Relaxed point defects in BiLi7Te2 (I4/mmm)

Each is one defect in a periodic cell, named by the atoms that it adds and removes. Nearby atoms may have rearranged, and its site needn't be the most stable one. Unless it was free, the lattice is the bulk crystal's, which may come from another functional.

One Te vacancy (Bi6Li42Te11), relaxed in r2SCAN+rVV10:
59
Lattice="4.5973 -9.1947 0 -2.2987 2.2987 9.9839 -6.896 -16.0906 9.9839" pbc="T T T"
Li 2.296 -9.186 1.777
Li -0.011 -2.295 1.812
Te 2.31 -11.47 3.404
Te 2.314 -6.909 3.408
Li 0.006 -11.482 4.994
Li -2.297 -9.195 4.999
Li 2.349 -9.191 5.024
Li 0.005 -6.883 4.998
Li -2.293 -4.587 4.989
Li -0.003 -2.232 5.027
Te -0.031 -18.4 6.609
Te 0 -13.792 6.596
Te 0.03 -9.183 6.617
Te -0.001 -4.551 6.609
Li -2.388 -18.393 8.149
Li 0 -2.194 8.139
Li -2.203 0.002 8.142
Li -0.006 -16.091 8.187
Li -2.291 -13.801 8.187
Li -4.603 -11.509 8.194
Li 0.006 -11.497 8.188
Li -2.303 -9.196 8.194
Li 0.007 -6.875 8.187
Li -2.305 -4.588 8.183
Li -4.593 -13.862 9.921
Li -4.645 -9.203 9.944
Li 0.054 -9.182 9.915
Li -0.006 -4.531 9.919
Bi -2.317 -20.673 9.975
Bi -2.313 -16.108 9.974
Li 0.002 -13.791 9.994
Bi -2.297 -11.5 9.982
Bi -2.3 -6.888 9.973
Bi -2.281 -2.283 9.975
Li -4.599 -18.392 10.064
Li -2.3 -22.986 11.766
Li -4.597 -20.698 11.808
Li -2.293 -18.384 11.799
Li -4.598 -16.084 11.797
Li -2.312 -13.797 11.78
Li -4.599 -11.508 11.765
Li 0.002 -11.474 11.778
Li -2.291 -9.188 11.759
Li -4.593 -6.906 11.773
Li -2.283 -4.605 11.779
Te -4.609 -18.378 13.389
Te -4.615 -13.808 13.389
Te -4.593 -9.2 13.371
Te -4.594 -4.596 13.362
Li -4.597 -20.689 14.986
Li -2.299 -18.401 14.986
Li -4.652 -16.091 15.014
Li -6.897 -13.854 15.009
Li -2.302 -13.802 14.975
Li -4.604 -11.501 14.976
Te -6.896 -11.535 16.596
Li -6.893 -13.897 18.122
Li -4.598 -20.688 18.172
Bi -9.178 -13.806 19.948
